Relaxed structures from a DFT study of SiF2 adsorbed on Ru/Si-terminated CsCl-type RuSi(110)

They can include metastable forms and reference structures, such as a clean host or a free molecule. Learned potentials proposed many of the starting structures, and made any amorphous part.

A slab (F2Ru32Si33), relaxed in rev-vdW-DF2 with the first 32 atoms held:
67
Lattice="10.1525 0 0 -3.3842 9.5719 0 0 0 22.5" pbc="T T F"
Ru 0.846 1.196 6
Si 3.384 1.196 6
Ru 5.922 1.196 6
Si 8.46 1.196 6
Si 0 3.59 6
Ru 2.538 3.59 6
Si 5.076 3.59 6
Ru 7.614 3.59 6
Ru -0.846 5.982 6
Si 1.692 5.982 6
Ru 4.23 5.982 6
Si 6.768 5.982 6
Si -1.692 8.375 6
Ru 0.846 8.375 6
Si 3.384 8.375 6
Ru 5.922 8.375 6
Si 0 0 8.072
Ru 2.538 0 8.072
Si 5.076 0 8.072
Ru 7.614 0 8.072
Ru -0.846 2.393 8.072
Si 1.692 2.393 8.072
Ru 4.23 2.393 8.072
Si 6.768 2.393 8.072
Si -1.692 4.786 8.072
Ru 0.846 4.786 8.072
Si 3.384 4.786 8.072
Ru 5.922 4.786 8.072
Ru -2.538 7.179 8.072
Si 0 7.179 8.072
Ru 2.538 7.179 8.072
Si 5.076 7.179 8.072
Ru 0.849 1.194 10.088
Ru 5.92 1.199 10.088
Ru 2.541 3.588 10.088
Ru 7.598 3.598 10.111
Ru -0.86 5.995 10.111
Ru 4.244 5.97 10.111
Ru 0.843 8.377 10.088
Ru 5.939 8.367 10.111
Si 3.384 1.197 10.188
Si 8.46 1.196 10.182
Si 0.012 3.581 10.177
Si 5.055 3.559 10.153
Si 1.692 5.982 10.182
Si 6.769 5.983 10.22
Si -1.67 8.406 10.153
Si 3.372 8.384 10.177
Ru 7.601 0.019 12.124
Ru -0.832 2.375 12.123
Ru 4.236 2.402 12.125
Ru 0.868 4.78 12.124
Ru 2.516 7.186 12.123
Ru -0.852 9.563 12.125
Si -1.631 4.743 12.183
Ru 5.934 4.803 12.208
Si 5.015 7.222 12.183
Ru 7.603 7.162 12.208
Si 5.071 0.004 12.275
Si 1.697 2.39 12.275
Si 6.779 2.416 12.311
Si 3.402 4.804 12.311
Si -0.018 7.162 12.311
Si 6.758 9.55 12.311
Si 6.769 5.982 14.145
F 7.786 5.262 15.169
F 5.754 6.703 15.17

A slab (F2Ru32Si33), relaxed in rev-vdW-DF2 with the first 32 atoms held:
67
Lattice="10.1525 0 0 -3.3842 9.5719 0 0 0 22.5" pbc="T T F"
Ru 0.846 1.196 6
Si 3.384 1.196 6
Ru 5.922 1.196 6
Si 8.46 1.196 6
Si 0 3.59 6
Ru 2.538 3.59 6
Si 5.076 3.59 6
Ru 7.614 3.59 6
Ru -0.846 5.982 6
Si 1.692 5.982 6
Ru 4.23 5.982 6
Si 6.768 5.982 6
Si -1.692 8.375 6
Ru 0.846 8.375 6
Si 3.384 8.375 6
Ru 5.922 8.375 6
Si 0 0 8.072
Ru 2.538 0 8.072
Si 5.076 0 8.072
Ru 7.614 0 8.072
Ru -0.846 2.393 8.072
Si 1.692 2.393 8.072
Ru 4.23 2.393 8.072
Si 6.768 2.393 8.072
Si -1.692 4.786 8.072
Ru 0.846 4.786 8.072
Si 3.384 4.786 8.072
Ru 5.922 4.786 8.072
Ru -2.538 7.179 8.072
Si 0 7.179 8.072
Ru 2.538 7.179 8.072
Si 5.076 7.179 8.072
Ru 0.839 1.197 10.094
Ru 5.921 1.197 10.081
Ru 2.539 3.589 10.081
Ru 7.621 3.589 10.094
Ru -0.891 6.014 10.137
Ru 4.227 5.988 10.094
Ru 5.967 8.344 10.137
Ru 0.849 8.37 10.094
Si 3.387 1.201 10.176
Si 8.458 1.201 10.182
Si 0.002 3.585 10.182
Si 5.073 3.585 10.176
Si 1.698 5.982 10.182
Si 6.75 5.956 10.175
Si -1.674 8.402 10.175
Si 3.379 8.376 10.182
Ru 2.548 0.014 12.119
Ru 7.609 0.004 12.113
Ru -0.846 2.393 12.138
Ru 4.231 2.393 12.118
Ru 0.851 4.782 12.113
Ru 5.913 4.772 12.12
Ru 2.538 7.179 12.138
Si -0.008 0.02 12.239
Si -1.685 4.767 12.24
Si 0.022 7.178 12.24
Si 5.056 7.18 12.241
Si 5.088 0.01 12.287
Si 1.698 2.408 12.288
Si 6.763 2.379 12.288
Si 3.373 4.776 12.287
Ru -2.538 7.18 12.28
Si -2.527 7.191 14.508
F 6.959 6.155 15.528
F -1.847 8.241 15.505

A slab (F2Ru32Si33), relaxed in rev-vdW-DF2 with the first 32 atoms held:
67
Lattice="10.1525 0 0 -3.3842 9.5719 0 0 0 22.5" pbc="T T F"
Ru 0.846 1.196 6
Si 3.384 1.196 6
Ru 5.922 1.196 6
Si 8.46 1.196 6
Si 0 3.59 6
Ru 2.538 3.59 6
Si 5.076 3.59 6
Ru 7.614 3.59 6
Ru -0.846 5.982 6
Si 1.692 5.982 6
Ru 4.23 5.982 6
Si 6.768 5.982 6
Si -1.692 8.375 6
Ru 0.846 8.375 6
Si 3.384 8.375 6
Ru 5.922 8.375 6
Si 0 0 8.072
Ru 2.538 0 8.072
Si 5.076 0 8.072
Ru 7.614 0 8.072
Ru -0.846 2.393 8.072
Si 1.692 2.393 8.072
Ru 4.23 2.393 8.072
Si 6.768 2.393 8.072
Si -1.692 4.786 8.072
Ru 0.846 4.786 8.072
Si 3.384 4.786 8.072
Ru 5.922 4.786 8.072
Ru -2.538 7.179 8.072
Si 0 7.179 8.072
Ru 2.538 7.179 8.072
Si 5.076 7.179 8.072
Ru 0.845 1.197 10.081
Ru 5.916 1.197 10.094
Ru 2.545 3.589 10.094
Ru 7.615 3.589 10.081
Ru -0.849 5.988 10.094
Ru 4.185 6.014 10.137
Ru 0.891 8.344 10.137
Ru 5.925 8.369 10.094
Si 3.382 1.201 10.182
Si 8.464 1.201 10.176
Si -0.003 3.585 10.176
Si 5.078 3.585 10.182
Si 1.674 5.956 10.175
Si 6.774 5.982 10.182
Si -1.697 8.376 10.182
Si 3.403 8.402 10.175
Ru 2.533 0.004 12.114
Ru 7.624 0.014 12.12
Ru -0.846 2.393 12.118
Ru 4.23 2.393 12.138
Ru 0.836 4.772 12.12
Ru 5.928 4.782 12.114
Ru -2.538 7.179 12.138
Si 5.068 0.02 12.239
Si 3.392 4.766 12.24
Si -0.022 7.18 12.24
Si 5.097 7.178 12.24
Si 0.012 0.01 12.287
Si 1.687 2.379 12.288
Si 6.774 2.408 12.288
Si 8.449 4.776 12.287
Ru 2.538 7.179 12.28
Si 2.536 7.181 14.508
F 1.839 6.154 15.517
F 3.23 8.211 15.516
